Relaxed structures from a DFT study of the etch step Cl2(g) → Cl (held as an anion, near the surface but with no covalent bond to it) + Cl (on 1 S) (Cl2 breaking its Cl-Cl bond) on monolayer MoS2

They can include metastable forms and reference structures, such as a clean host or a free molecule. Learned potentials proposed many of the starting structures, and made any amorphous part.

A slab (16 Mo and 32 S atoms), relaxed in r2SCAN+rVV10 with the first atom held:
48
Lattice="12.6927 0 0 -6.3464 10.9922 0 0 0 20" pbc="T T F"
S 1.587 0.916 6
S 4.76 0.917 6.001
S 7.934 0.916 6
S 11.106 0.917 6.001
S 0 3.666 6
S 3.173 3.665 6
S 6.346 3.666 5.999
S 9.521 3.665 6
S -1.586 6.412 6
S 1.588 6.412 6
S 4.76 6.413 6.001
S 7.932 6.413 6
S -3.173 9.162 6
S 0 9.163 6
S 3.173 9.161 5.999
S 6.347 9.161 6
Mo 0 1.834 7.555
Mo 3.173 1.833 7.555
Mo 6.347 1.834 7.555
Mo 9.52 1.833 7.556
Mo -1.586 4.582 7.556
Mo 1.587 4.581 7.556
Mo 4.759 4.581 7.555
Mo 7.933 4.581 7.555
Mo -3.173 7.328 7.555
Mo 0 7.329 7.555
Mo 3.174 7.329 7.556
Mo 6.346 7.329 7.556
Mo -4.759 10.077 7.556
Mo -1.586 10.078 7.556
Mo 1.587 10.077 7.556
Mo 4.76 10.077 7.555
S 1.587 0.917 9.111
S 4.761 0.919 9.11
S 7.933 0.917 9.111
S 11.107 0.917 9.109
S 0 3.665 9.111
S 3.174 3.664 9.111
S 6.346 3.666 9.111
S 9.52 3.665 9.111
S -1.586 6.414 9.11
S 1.586 6.413 9.11
S 4.76 6.412 9.111
S 7.934 6.412 9.111
S -3.173 9.16 9.111
S 0 9.161 9.111
S 3.174 9.161 9.111
S 6.346 9.162 9.111

A slab (2 Cl, 16 Mo and 32 S atoms), relaxed in r2SCAN+rVV10 with the first atom held:
50
Lattice="12.6927 0 0 -6.3464 10.9922 0 0 0 20" pbc="T T F"
S 1.587 0.916 6
S 4.759 0.92 6.005
S 7.931 0.919 6.004
S 11.102 0.917 6
S -0.003 3.668 5.999
S 3.174 3.666 6
S 6.344 3.668 6.004
S 9.514 3.667 5.999
S -1.589 6.419 6
S 1.586 6.418 6
S 4.758 6.414 6.004
S 7.93 6.414 6.004
S -3.174 9.163 6.003
S -0.003 9.165 6.004
S 3.171 9.164 6.003
S 6.344 9.163 6.003
Mo -0.002 1.829 7.552
Mo 3.17 1.836 7.558
Mo 6.345 1.837 7.559
Mo 9.519 1.835 7.558
Mo -1.594 4.588 7.553
Mo 1.591 4.586 7.553
Mo 4.758 4.583 7.559
Mo 7.93 4.583 7.559
Mo -3.175 7.331 7.559
Mo -0.002 7.331 7.558
Mo 3.171 7.331 7.558
Mo 6.344 7.331 7.559
Mo -4.761 10.079 7.559
Mo -1.589 10.08 7.559
Mo 1.585 10.079 7.559
Mo 4.757 10.08 7.558
S 1.583 0.918 9.114
S 4.758 0.921 9.114
S 7.933 0.919 9.114
S 11.106 0.92 9.113
S -0.003 3.668 9.084
S 3.17 3.667 9.114
S 6.344 3.668 9.115
S 9.519 3.667 9.114
S -1.588 6.415 9.114
S 1.585 6.414 9.113
S 4.758 6.415 9.114
S 7.93 6.415 9.114
S -3.175 9.163 9.115
S -0.002 9.163 9.114
S 3.171 9.164 9.115
S 6.344 9.164 9.114
Cl 0.004 3.674 11.86
Cl 0.013 3.675 13.896

A slab (2 Cl, 16 Mo and 32 S atoms), relaxed in r2SCAN+rVV10 with the first atom held:
50
Lattice="12.6927 0 0 -6.3464 10.9922 0 0 0 20" pbc="T T F"
S 1.587 0.916 6
S 4.762 0.916 6
S 7.935 0.915 6
S 11.109 0.917 6
S 0.001 3.665 6
S 3.174 3.664 5.998
S 6.347 3.665 5.998
S 9.522 3.665 5.998
S -1.585 6.413 5.999
S 1.589 6.413 5.999
S 4.76 6.412 5.998
S 7.934 6.412 5.998
S -3.172 9.162 6
S 0.001 9.163 6
S 3.174 9.162 5.999
S 6.349 9.161 5.998
Mo 0.002 1.834 7.557
Mo 3.174 1.833 7.554
Mo 6.349 1.834 7.554
Mo 9.521 1.832 7.554
Mo -1.586 4.583 7.554
Mo 1.589 4.581 7.554
Mo 4.76 4.58 7.554
Mo 7.935 4.58 7.554
Mo -3.172 7.328 7.554
Mo 0.002 7.329 7.554
Mo 3.175 7.329 7.555
Mo 6.348 7.327 7.552
Mo -4.758 10.076 7.556
Mo -1.585 10.078 7.556
Mo 1.588 10.077 7.556
Mo 4.762 10.077 7.554
S 1.59 0.916 9.11
S 4.762 0.919 9.11
S 7.935 0.917 9.11
S 11.106 0.917 9.109
S 0.001 3.669 9.109
S 3.175 3.664 9.11
S 6.347 3.666 9.109
S 9.521 3.664 9.11
S -1.585 6.414 9.11
S 1.588 6.413 9.109
S 4.762 6.411 9.109
S 7.934 6.411 9.109
S -3.172 9.16 9.111
S 0.001 9.161 9.111
S 3.176 9.162 9.112
S 6.347 9.157 9.108
Cl -0.001 1.898 12.298
Cl 6.338 10.899 12.295
